Relaxed structures: I4/mmm Ba2ZrO4(001) on Fm-3m PbTe(100)

5 cells of Ba2ZrO4(001) on 4 of PbTe(100), with [120] along [011]; the film is strained by −1.6% and −1.6% in the plane and +1.3% along its normal. The learned potential PET-MAD placed the film on the substrate, for up to three pairs of terminations. DFT then relaxed up to 6 Å on each side of the interface, with the rest of the substrate held and the rest of the film rigid, and the same atoms of each slab alone.

The interface (30 Ba, 60 O, 28 Pb, 28 Te and 15 Zr atoms), relaxed in r2SCAN+rVV10:
161
Lattice="9.2034 0 0 0 9.2034 0 0 0 53.76" pbc="T T F"
Te 2.296 2.303 6.61
Te 6.898 2.303 6.61
Te 2.296 6.905 6.61
Te 6.898 6.905 6.61
Pb 4.596 0.011 6.76
Pb 9.198 0.011 6.76
Pb 4.596 4.613 6.76
Pb 9.198 4.613 6.76
Pb 2.304 2.302 9.732
Pb 6.905 2.302 9.732
Pb 2.304 6.903 9.732
Pb 6.905 6.903 9.732
Te 0 4.597 9.832
Te 4.601 4.597 9.832
Te 0 9.199 9.832
Te 4.601 9.199 9.832
Pb 0 0 13.125
Pb 4.602 0 13.125
Te 2.301 2.301 13.125
Te 6.902 2.301 13.125
Pb 0 4.602 13.125
Pb 4.602 4.602 13.125
Te 2.301 6.902 13.125
Te 6.902 6.902 13.125
Te 0 0 16.379
Te 4.602 0 16.379
Pb 2.301 2.301 16.379
Pb 6.902 2.301 16.379
Te 0 4.602 16.379
Te 4.602 4.602 16.379
Pb 2.301 6.902 16.379
Pb 6.902 6.902 16.379
Pb 0 0 19.633
Pb 4.602 0 19.633
Te 2.301 2.301 19.633
Te 6.902 2.301 19.633
Pb 0 4.602 19.633
Pb 4.602 4.602 19.633
Te 2.301 6.902 19.633
Te 6.902 6.902 19.633
Te 4.613 4.587 22.847
Pb 2.26 2.245 22.928
Te 9.194 4.574 22.915
Pb 2.253 6.937 22.887
Te 0.008 9.19 22.869
Te 4.592 9.181 22.937
Pb 6.93 2.211 23.012
Pb 6.966 6.948 22.977
Pb 4.632 4.558 25.826
Pb 0.057 4.532 25.915
Pb 4.527 0.093 25.981
Te 2.297 6.83 26.03
Te 2.327 2.313 26.091
Te 6.902 6.872 26.14
Te 6.868 2.256 26.154
Pb 0.015 8.854 26.833
O 0.013 8.566 29.054
Ba 6.397 0.232 29.435
O 3.823 1.065 29.397
Ba 4.617 3.859 29.438
O 1.817 4.758 29.431
Ba 8.23 5.705 29.435
Ba 0.928 2.169 29.455
O 7.394 3.123 29.464
O 5.399 6.552 29.453
Ba 2.823 7.521 29.451
O 7.385 7.579 31.32
O 1.819 0.219 31.365
O 8.269 1.109 31.37
O 0.911 6.679 31.376
Zr 3.679 1.121 31.454
O 5.519 2.061 31.511
O 2.771 2.973 31.479
Zr 7.367 2.972 31.5
Zr 1.84 4.826 31.478
Zr 5.529 6.645 31.488
Zr 0.001 8.505 31.515
O 4.615 8.492 31.543
O 0.016 3.877 31.58
O 6.457 4.817 31.599
O 3.678 5.737 31.582
Ba 6.408 0.222 33.514
Ba 0.939 2.086 33.514
Ba 4.595 3.884 33.51
Ba 8.28 5.706 33.52
Ba 2.799 7.567 33.514
O 3.64 1.109 33.629
O 9.195 8.495 33.551
O 7.393 2.904 33.668
O 1.818 4.843 33.656
O 5.582 6.706 33.663
O 6.444 0.208 36.154
O 0.922 2.049 36.154
O 4.604 3.89 36.154
O 8.285 5.73 36.154
O 2.763 7.571 36.154
Ba 3.684 1.13 36.272
Ba 7.365 2.971 36.272
Ba 1.843 4.812 36.272
Ba 5.525 6.652 36.272
Ba 0.003 8.493 36.272
O 1.84 0.208 38.29
Zr 6.444 0.21 38.29
O 8.284 1.13 38.291
O 5.521 2.049 38.29
Zr 0.922 2.05 38.29
O 2.762 2.971 38.291
Zr 4.603 3.891 38.29
O 9.202 3.889 38.29
O 6.444 4.811 38.291
O 3.68 5.73 38.29
Zr 8.285 5.732 38.29
O 0.922 6.652 38.291
Zr 2.763 7.572 38.29
O 7.362 7.571 38.29
O 4.603 8.493 38.291
Ba 3.684 1.131 40.307
Ba 7.365 2.971 40.307
Ba 1.843 4.812 40.307
Ba 5.524 6.653 40.307
Ba 0.003 8.493 40.307
O 6.444 0.21 40.427
O 0.922 2.05 40.427
O 4.604 3.891 40.427
O 8.285 5.732 40.427
O 2.763 7.572 40.427
O 3.679 1.134 42.931
O 7.36 2.974 42.931
O 1.838 4.815 42.931
O 5.52 6.656 42.931
O 9.201 8.496 42.931
Ba 6.443 0.21 43.055
Ba 0.921 2.05 43.055
Ba 4.603 3.891 43.055
Ba 8.284 5.732 43.055
Ba 2.762 7.572 43.055
O 1.839 0.207 45.091
Zr 3.68 1.131 45.094
O 8.273 1.126 45.089
O 5.521 2.047 45.091
O 2.751 2.966 45.089
Zr 7.361 2.971 45.094
O 9.202 3.888 45.091
Zr 1.839 4.812 45.094
O 6.432 4.807 45.089
O 3.68 5.729 45.091
O 0.91 6.648 45.089
Zr 5.521 6.652 45.094
O 7.361 7.569 45.091
O 4.591 8.489 45.089
Zr 9.202 8.493 45.094
Ba 6.448 0.212 47.081
Ba 0.926 2.053 47.081
Ba 4.608 3.893 47.081
Ba 8.289 5.734 47.081
Ba 2.767 7.575 47.081
O 3.676 1.129 47.178
O 7.357 2.97 47.178
O 1.835 4.811 47.178
O 5.517 6.651 47.178
O 9.198 8.492 47.178

The strained slab of I4/mmm Ba2ZrO4(001) alone (30 Ba, 60 O and 15 Zr atoms), relaxed in r2SCAN+rVV10:
105
Lattice="9.2034 0 0 0 9.2034 0 0 0 32" pbc="T T F"
O 3.685 1.12 7.106
O 7.366 2.96 7.106
O 1.844 4.801 7.106
O 5.525 6.642 7.106
O 0.003 8.482 7.106
Ba 6.449 0.205 7.204
Ba 0.927 2.046 7.204
Ba 4.608 3.886 7.204
Ba 8.29 5.727 7.204
Ba 2.768 7.567 7.204
O 1.846 0.199 9.194
Zr 3.686 1.122 9.192
O 8.286 1.12 9.194
O 5.527 2.04 9.194
O 2.764 2.961 9.194
Zr 7.368 2.963 9.192
O 0.005 3.881 9.194
Zr 1.846 4.804 9.192
O 6.445 4.802 9.194
O 3.687 5.721 9.194
O 0.923 6.642 9.194
Zr 5.527 6.644 9.192
O 7.368 7.562 9.194
Zr 0.005 8.485 9.192
O 4.605 8.483 9.194
Ba 6.449 0.202 11.234
Ba 0.927 2.043 11.234
Ba 4.608 3.884 11.234
Ba 8.289 5.724 11.234
Ba 2.767 7.565 11.234
O 3.685 1.121 11.348
O 7.367 2.962 11.348
O 1.845 4.803 11.348
O 5.526 6.643 11.348
O 0.004 8.484 11.348
O 6.448 0.201 13.864
O 0.926 2.041 13.864
O 4.608 3.882 13.864
O 8.289 5.723 13.864
O 2.767 7.563 13.864
Ba 3.688 1.123 13.983
Ba 7.369 2.963 13.983
Ba 1.847 4.804 13.983
Ba 5.529 6.645 13.983
Ba 0.007 8.485 13.983
O 1.844 0.201 16
Zr 6.448 0.202 16
O 8.288 1.122 16.001
Zr 0.926 2.043 16
O 5.525 2.041 16
O 2.766 2.963 16.001
O 0.003 3.882 16
Zr 4.607 3.883 16
O 6.448 4.804 16.001
O 3.684 5.723 16
Zr 8.289 5.724 16
O 0.926 6.644 16.001
Zr 2.767 7.565 16
O 7.366 7.563 16
O 4.607 8.485 16.001
Ba 3.688 1.123 18.018
Ba 7.369 2.964 18.018
Ba 1.847 4.804 18.018
Ba 5.529 6.645 18.018
Ba 0.006 8.486 18.018
O 6.448 0.202 18.138
O 0.926 2.043 18.138
O 4.608 3.883 18.138
O 8.289 5.724 18.138
O 2.767 7.565 18.138
O 3.683 1.126 20.642
O 7.364 2.967 20.642
O 1.842 4.807 20.642
O 5.524 6.648 20.642
O 0.002 8.489 20.642
Ba 6.447 0.202 20.765
Ba 0.925 2.043 20.765
Ba 4.607 3.883 20.765
Ba 8.288 5.724 20.765
Ba 2.766 7.565 20.765
O 1.843 0.199 22.802
Zr 3.684 1.123 22.804
O 8.277 1.118 22.799
O 5.525 2.04 22.802
O 2.755 2.959 22.799
Zr 7.365 2.963 22.804
O 0.003 3.88 22.802
Zr 1.843 4.804 22.804
O 6.436 4.8 22.799
O 3.684 5.721 22.802
O 0.914 6.64 22.799
Zr 5.525 6.645 22.804
O 7.365 7.562 22.802
Zr 0.003 8.486 22.804
O 4.595 8.481 22.799
Ba 6.452 0.204 24.791
Ba 0.93 2.045 24.791
Ba 4.612 3.886 24.791
Ba 8.293 5.726 24.791
Ba 2.771 7.567 24.791
O 3.68 1.121 24.888
O 7.361 2.962 24.888
O 1.839 4.803 24.888
O 5.521 6.644 24.888
O 9.202 8.484 24.888
